Relaxed point defects in TiNbMoB6 (P-6m2)

Each is one defect in a periodic cell, named by the atoms that it adds and removes. Nearby atoms may have rearranged, and its site needn't be the most stable one. Unless it was free, the lattice is the bulk crystal's, which may come from another functional.

One interstitial H atom (B12HMo2Nb2Ti2), relaxed in PBEsol with the lattice free:
19
Lattice="5.3148 0.0004 0 7.9726 4.605 -0.0034 0 -0.0049 6.4933" pbc="T T T"
B 4.419 1.497 1.608
B 6.183 1.499 1.612
B 8.833 3.056 1.612
B 9.714 4.584 1.606
B 11.513 4.585 1.611
B 7.08 3.058 1.65
Mo 2.643 1.504 3.218
Nb 5.297 3.044 3.224
Ti 7.957 4.582 3.224
B 4.415 1.496 4.835
B 6.176 1.487 4.822
B 7.081 3.059 4.801
B 8.846 3.053 4.814
B 9.715 4.586 4.833
B 11.502 4.6 4.813
H 7.121 3.045 6.276
Ti 5.322 0.009 6.471
Mo 2.668 1.456 6.486
Nb 10.58 3.038 6.469
